Relaxed point defects in TeS11Mg12 (P21/m)

Each is one defect in a periodic cell, named by the atoms that it adds and removes. Nearby atoms may have rearranged, and its site needn't be the most stable one. Unless it was free, the lattice is the bulk crystal's, which may come from another functional.

One interstitial H atom (HMg72S66Te6, charge +1), loosely relaxed in r2SCAN:
145
Lattice="0 -11.1797 0 -14.9224 0 0.0062 0.0065 0 -15.823" pbc="T T T"
Te -13.964 -10.163 -14.474
S -10.133 -10.229 -14.502
S -6.54 -10.243 -14.497
Mg -8.309 -8.379 -14.485
Te -13.954 -6.505 -14.471
S -10.116 -6.519 -14.504
S -6.539 -6.517 -14.498
Mg -8.309 -4.654 -14.485
Te -13.966 -2.881 -14.474
S -10.136 -2.799 -14.503
S -6.541 -2.789 -14.497
Mg -11.763 -0.919 -14.454
Mg -8.313 -0.925 -14.485
S -2.964 -10.229 -14.409
Mg -4.762 -8.379 -14.447
Mg -11.805 -8.345 -14.448
S -2.978 -6.519 -14.408
Mg -11.792 -4.689 -14.436
Mg -4.761 -4.653 -14.447
S -2.963 -2.799 -14.409
H -13.914 -0.957 -14.435
Mg -4.758 -0.926 -14.446
Mg -1.271 -8.341 -14.315
Mg -1.286 -4.693 -14.315
Mg -1.325 -0.919 -14.315
S -8.379 -8.38 -11.852
S -8.379 -4.653 -11.852
S -8.384 -0.926 -11.857
Mg -10.22 -10.239 -11.788
Mg -6.543 -10.244 -11.819
Mg -2.862 -10.236 -11.776
S -12.041 -8.379 -11.776
S -4.712 -8.379 -11.815
S -0.987 -8.38 -11.774
Mg -10.214 -6.518 -11.778
Mg -6.543 -6.516 -11.817
Mg -2.865 -6.519 -11.768
S -12.039 -4.653 -11.775
S -4.71 -4.654 -11.815
S -0.989 -4.654 -11.774
Mg -10.218 -2.793 -11.785
Mg -6.543 -2.79 -11.819
Mg -2.859 -2.796 -11.775
S -12.059 -0.93 -11.82
S -4.705 -0.927 -11.82
S -0.966 -0.928 -11.808
Mg -13.951 -10.225 -11.671
Mg -13.95 -6.519 -11.686
Mg -13.953 -2.812 -11.666
S -13.98 -10.249 -9.192
S -10.223 -10.249 -9.207
S -6.545 -10.246 -9.225
S -2.824 -10.248 -9.206
Mg -12.066 -8.378 -9.202
Mg -8.375 -8.381 -9.214
Mg -4.701 -8.381 -9.214
Mg -0.97 -8.378 -9.205
S -13.981 -6.517 -9.192
S -10.215 -6.517 -9.198
S -6.544 -6.516 -9.22
S -2.832 -6.517 -9.198
Mg -12.064 -4.656 -9.202
Mg -8.375 -4.652 -9.214
Mg -4.701 -4.652 -9.214
Mg -0.971 -4.657 -9.206
S -13.981 -2.786 -9.19
S -10.222 -2.785 -9.205
S -6.545 -2.788 -9.225
S -2.824 -2.786 -9.205
Mg -12.069 -0.927 -9.211
Mg -8.377 -0.927 -9.214
Mg -4.697 -0.927 -9.216
Mg -0.967 -0.927 -9.211
Mg -13.955 -10.246 -6.622
Mg -10.226 -10.246 -6.614
Mg -6.541 -10.244 -6.613
Mg -2.845 -10.248 -6.627
S -12.088 -8.382 -6.633
S -8.38 -8.385 -6.605
S -4.7 -8.384 -6.633
S -0.936 -8.382 -6.64
Mg -13.954 -6.517 -6.622
Mg -10.221 -6.517 -6.613
Mg -6.541 -6.517 -6.612
Mg -2.851 -6.517 -6.628
S -12.086 -4.652 -6.632
S -0.935 -4.652 -6.64
S -8.379 -4.649 -6.604
S -4.7 -4.649 -6.633
Mg -13.953 -2.789 -6.623
Mg -10.225 -2.787 -6.613
Mg -6.541 -2.789 -6.613
Mg -2.845 -2.787 -6.628
S -12.088 -0.927 -6.636
S -8.379 -0.926 -6.605
S -4.701 -0.927 -6.633
S -0.935 -0.928 -6.64
S -13.929 -10.248 -4.065
S -2.867 -10.249 -4.061
Mg -12.067 -8.376 -4.053
Mg -0.972 -8.376 -4.135
S -13.93 -6.517 -4.066
S -2.875 -6.517 -4.07
Mg -12.065 -4.658 -4.052
Mg -0.973 -4.657 -4.136
S -13.929 -2.785 -4.069
S -2.868 -2.785 -4.062
Mg -12.068 -0.927 -4.058
Mg -0.968 -0.927 -4.13
S -10.222 -10.249 -4.003
S -6.538 -10.246 -3.979
Mg -8.373 -8.382 -4.008
Mg -4.694 -8.382 -4.04
S -10.213 -6.517 -4.012
S -6.538 -6.516 -3.983
Mg -8.373 -4.652 -4.008
Mg -4.694 -4.652 -4.041
S -10.222 -2.784 -4.004
S -6.537 -2.788 -3.979
Mg -8.375 -0.927 -4.008
Mg -4.692 -0.927 -4.042
Mg -13.725 -10.226 -1.552
Mg -13.724 -2.811 -1.559
Mg -13.727 -6.516 -1.527
Mg -10.174 -10.24 -1.396
Mg -6.58 -10.243 -1.359
Mg -3.044 -10.244 -1.42
S -11.975 -8.378 -1.401
Mg -10.172 -6.517 -1.404
Mg -6.58 -6.517 -1.36
Mg -3.051 -6.518 -1.428
S -11.975 -4.655 -1.404
Mg -10.175 -2.794 -1.396
Mg -6.581 -2.791 -1.359
Mg -3.045 -2.79 -1.422
S -11.991 -0.928 -1.351
S -8.375 -8.38 -1.338
S -4.765 -8.38 -1.331
Te -0.963 -8.379 -1.346
S -8.376 -4.654 -1.338
S -4.765 -4.653 -1.331
Te -0.965 -4.655 -1.35
S -8.379 -0.926 -1.332
S -4.76 -0.927 -1.325
Te -0.936 -0.929 -1.315

One interstitial H atom (HMg72S66Te6, charge -1), loosely relaxed in r2SCAN:
145
Lattice="0 -11.1797 0 -14.9224 0 0.0062 0.0065 0 -15.823" pbc="T T T"
S -9.967 -2.795 -15.052
Mg -8.333 -4.637 -14.574
Mg -8.334 -0.952 -14.574
Te -13.878 -10.303 -14.454
S -10.167 -10.283 -14.475
S -6.542 -10.253 -14.496
Mg -8.358 -8.384 -14.477
Te -13.877 -6.464 -14.454
S -10.167 -6.485 -14.475
S -6.541 -6.516 -14.496
Mg -4.712 -4.66 -14.451
Te -13.934 -2.794 -14.454
S -6.502 -2.794 -14.512
Mg -4.712 -0.93 -14.451
S -2.921 -10.24 -14.403
Mg -11.877 -8.384 -14.437
Mg -4.722 -8.385 -14.444
S -2.921 -6.529 -14.403
S -2.913 -2.794 -14.403
Mg -1.081 -8.384 -14.308
Mg -1.154 -4.675 -14.302
Mg -1.154 -0.913 -14.302
Mg -11.685 -4.391 -14.04
Mg -11.683 -1.198 -14.038
H -11.25 -2.799 -13.022
S -8.448 -4.639 -11.867
Mg -6.578 -2.795 -11.853
S -8.447 -0.951 -11.866
Mg -6.57 -10.253 -11.85
Mg -2.864 -10.254 -11.791
Mg -10.27 -10.23 -11.761
S -8.395 -8.385 -11.841
S -4.718 -8.384 -11.821
Mg -10.27 -6.539 -11.761
Mg -6.57 -6.515 -11.85
Mg -2.864 -6.515 -11.791
S -4.738 -4.657 -11.82
Mg -2.857 -2.795 -11.788
S -4.738 -0.933 -11.82
Mg -13.997 -10.217 -11.662
S -12.053 -8.385 -11.723
S -0.992 -8.384 -11.744
Mg -13.996 -6.552 -11.662
S -1.023 -4.661 -11.743
Mg -13.923 -2.795 -11.658
S -1.023 -0.928 -11.742
S -12.186 -4.799 -11.557
Mg -10.257 -2.794 -11.557
S -12.186 -0.79 -11.556
S -6.558 -10.25 -9.242
S -10.217 -10.24 -9.163
S -2.86 -10.249 -9.2
Mg -12.096 -8.385 -9.183
Mg -8.392 -8.384 -9.206
Mg -4.708 -8.384 -9.231
Mg -0.999 -8.385 -9.174
S -10.216 -6.529 -9.163
S -6.558 -6.518 -9.242
S -2.86 -6.521 -9.2
Mg -8.39 -4.67 -9.211
Mg -4.713 -4.655 -9.224
Mg -0.988 -4.659 -9.197
S -6.57 -2.794 -9.237
S -2.863 -2.794 -9.195
Mg -8.39 -0.919 -9.211
Mg -4.713 -0.934 -9.224
Mg -0.988 -0.93 -9.197
S -14.044 -10.216 -9.128
S -14.044 -6.554 -9.127
Mg -12.132 -4.699 -9.113
S -14.03 -2.794 -9.143
S -10.24 -2.795 -9.113
Mg -12.132 -0.89 -9.113
S -4.709 -8.384 -6.651
Mg -13.989 -10.228 -6.598
Mg -10.226 -10.234 -6.6
Mg -6.541 -10.241 -6.622
Mg -2.862 -10.248 -6.62
S -12.1 -8.384 -6.621
S -8.366 -8.384 -6.61
S -0.989 -8.385 -6.615
Mg -13.989 -6.541 -6.598
Mg -10.226 -6.535 -6.6
Mg -6.541 -6.528 -6.622
Mg -2.862 -6.521 -6.62
S -12.106 -4.665 -6.608
S -8.37 -4.665 -6.612
S -4.714 -4.66 -6.639
S -0.972 -4.662 -6.631
Mg -13.989 -2.795 -6.605
Mg -10.225 -2.795 -6.595
Mg -6.545 -2.795 -6.617
Mg -2.861 -2.795 -6.621
S -12.106 -0.924 -6.608
S -8.37 -0.924 -6.612
S -4.714 -0.929 -6.639
S -0.971 -0.927 -6.631
S -13.961 -10.229 -4.074
S -2.883 -10.247 -4.058
Mg -0.969 -8.384 -4.115
S -13.961 -6.54 -4.074
S -2.883 -6.522 -4.058
Mg -12.098 -4.678 -4.053
Mg -0.967 -4.655 -4.123
S -13.966 -2.795 -4.088
S -10.187 -2.795 -4.083
S -2.884 -2.795 -4.067
Mg -12.098 -0.911 -4.053
Mg -0.967 -0.934 -4.124
S -10.205 -10.233 -4.039
S -6.515 -10.226 -4.009
Mg -12.073 -8.384 -4.035
Mg -8.384 -8.384 -3.999
Mg -4.68 -8.384 -4.049
S -10.205 -6.536 -4.039
S -6.515 -6.543 -4.009
Mg -8.356 -4.687 -4.025
Mg -4.689 -4.658 -4.03
S -6.523 -2.795 -4.002
Mg -8.356 -0.903 -4.025
Mg -4.689 -0.931 -4.03
S -11.99 -4.669 -1.556
Mg -10.19 -2.795 -1.595
S -11.991 -0.92 -1.556
Mg -13.707 -10.265 -1.49
Mg -13.707 -6.504 -1.49
Mg -13.683 -2.795 -1.506
Mg -10.202 -10.282 -1.376
Mg -6.575 -10.23 -1.374
Mg -3.021 -10.25 -1.382
S -11.967 -8.385 -1.427
Mg -10.202 -6.487 -1.376
Mg -6.575 -6.539 -1.374
Mg -3.021 -6.519 -1.382
S -8.316 -4.719 -1.445
Te -0.949 -4.649 -1.351
Mg -6.59 -2.795 -1.367
Mg -3.028 -2.795 -1.385
S -8.316 -0.871 -1.445
Te -0.95 -0.939 -1.351
S -8.392 -8.385 -1.324
S -4.755 -8.384 -1.321
Te -0.942 -8.384 -1.338
S -4.749 -4.66 -1.33
S -4.749 -0.93 -1.33

One interstitial H atom (HMg72S66Te6, atomic moments summing to 0.5 μB), loosely relaxed in r2SCAN:
145
Lattice="0 -11.1797 0 -14.9224 0 0.0062 0.0065 0 -15.823" pbc="T T T"
H -13.379 -0.933 -14.606
Te -14.04 -10.151 -14.463
S -10.116 -10.208 -14.507
S -6.544 -10.239 -14.499
Mg -8.321 -8.358 -14.485
Te -13.938 -6.522 -14.476
S -10.145 -6.516 -14.506
S -6.534 -6.518 -14.499
Mg -8.319 -4.677 -14.485
Te -14.043 -2.878 -14.465
S -10.116 -2.825 -14.506
S -6.544 -2.794 -14.499
Mg -8.293 -0.926 -14.487
S -2.967 -10.244 -14.412
Mg -11.866 -8.383 -14.434
Mg -4.746 -8.393 -14.445
S -2.981 -6.517 -14.406
Mg -11.867 -4.65 -14.435
Mg -4.748 -4.642 -14.444
S -2.967 -2.791 -14.412
Mg -11.631 -0.926 -14.427
Mg -4.738 -0.928 -14.442
Mg -1.262 -8.331 -14.31
Mg -1.262 -4.705 -14.31
Mg -1.236 -0.928 -14.304
S -8.391 -0.927 -11.861
Mg -10.232 -10.234 -11.775
Mg -6.547 -10.244 -11.822
Mg -2.853 -10.242 -11.782
S -12.043 -8.381 -11.757
S -8.383 -8.379 -11.849
S -4.719 -8.38 -11.811
Mg -10.236 -6.517 -11.793
Mg -6.546 -6.517 -11.818
Mg -2.858 -6.518 -11.762
S -12.042 -4.653 -11.756
S -8.383 -4.655 -11.85
S -4.718 -4.654 -11.81
Mg -10.233 -2.8 -11.775
Mg -6.546 -2.79 -11.823
Mg -2.852 -2.792 -11.782
S -12.047 -0.927 -11.788
S -4.72 -0.927 -11.81
Mg -13.961 -10.245 -11.689
S -1 -8.372 -11.742
Mg -13.966 -6.516 -11.69
S -1 -4.662 -11.741
Mg -13.96 -2.789 -11.688
S -1 -0.928 -11.745
S -13.98 -10.245 -9.19
S -10.216 -10.246 -9.198
S -6.553 -10.243 -9.225
S -2.845 -10.244 -9.194
Mg -12.074 -8.379 -9.201
Mg -8.381 -8.378 -9.215
Mg -4.704 -8.383 -9.213
Mg -0.974 -8.379 -9.203
S -13.981 -6.518 -9.185
S -10.214 -6.517 -9.197
S -6.55 -6.517 -9.221
S -2.849 -6.517 -9.186
Mg -12.074 -4.655 -9.201
Mg -8.381 -4.656 -9.216
Mg -0.974 -4.657 -9.202
Mg -4.705 -4.65 -9.212
S -13.982 -2.788 -9.191
S -10.215 -2.787 -9.198
S -6.554 -2.79 -9.226
S -2.843 -2.79 -9.194
Mg -12.075 -0.926 -9.211
Mg -8.38 -0.926 -9.216
Mg -4.703 -0.927 -9.216
Mg -0.973 -0.925 -9.201
Mg -13.954 -10.247 -6.622
Mg -10.227 -10.245 -6.615
Mg -6.546 -10.245 -6.614
Mg -2.856 -10.244 -6.626
S -12.086 -8.383 -6.632
S -8.38 -8.381 -6.607
S -4.717 -8.383 -6.632
S -0.939 -8.382 -6.64
Mg -13.953 -6.516 -6.622
Mg -10.225 -6.516 -6.614
Mg -6.545 -6.517 -6.613
Mg -2.86 -6.517 -6.627
S -12.085 -4.651 -6.631
S -8.379 -4.651 -6.607
S -0.938 -4.651 -6.64
S -4.716 -4.65 -6.632
Mg -13.952 -2.788 -6.622
Mg -10.226 -2.789 -6.615
Mg -6.545 -2.788 -6.614
Mg -2.854 -2.79 -6.626
S -12.085 -0.927 -6.633
S -8.38 -0.927 -6.607
S -4.713 -0.927 -6.633
S -0.94 -0.928 -6.638
S -13.93 -10.245 -4.074
S -2.882 -10.246 -4.071
Mg -0.969 -8.379 -4.138
S -13.932 -6.516 -4.077
S -2.887 -6.517 -4.081
Mg -0.969 -4.654 -4.139
S -13.93 -2.789 -4.074
S -2.88 -2.787 -4.071
Mg -0.967 -0.927 -4.133
S -10.211 -10.244 -4.02
S -6.544 -10.244 -3.981
Mg -12.079 -8.379 -4.046
Mg -8.379 -8.377 -4.009
Mg -4.694 -8.384 -4.04
S -10.212 -6.517 -4.02
S -6.541 -6.516 -3.985
Mg -12.077 -4.654 -4.045
Mg -8.38 -4.656 -4.009
Mg -4.693 -4.649 -4.04
S -10.21 -2.789 -4.02
S -6.543 -2.79 -3.981
Mg -12.076 -0.927 -4.041
Mg -8.379 -0.927 -4.01
Mg -4.692 -0.927 -4.038
Mg -13.728 -10.237 -1.515
Mg -13.729 -6.516 -1.52
Mg -13.727 -2.798 -1.515
Mg -10.187 -10.235 -1.413
Mg -6.584 -10.242 -1.358
Mg -3.04 -10.242 -1.397
S -11.975 -8.379 -1.423
Te -0.964 -8.362 -1.363
Mg -10.19 -6.516 -1.391
Mg -6.584 -6.516 -1.363
Mg -3.052 -6.518 -1.436
S -11.974 -4.654 -1.422
Te -0.967 -4.671 -1.366
Mg -10.187 -2.797 -1.412
Mg -6.584 -2.792 -1.358
Mg -3.04 -2.791 -1.397
S -11.975 -0.927 -1.4
S -8.379 -8.377 -1.34
S -4.772 -8.38 -1.333
S -8.379 -4.656 -1.34
S -4.771 -4.654 -1.332
S -8.383 -0.927 -1.33
S -4.769 -0.927 -1.333
Te -0.949 -0.93 -1.349
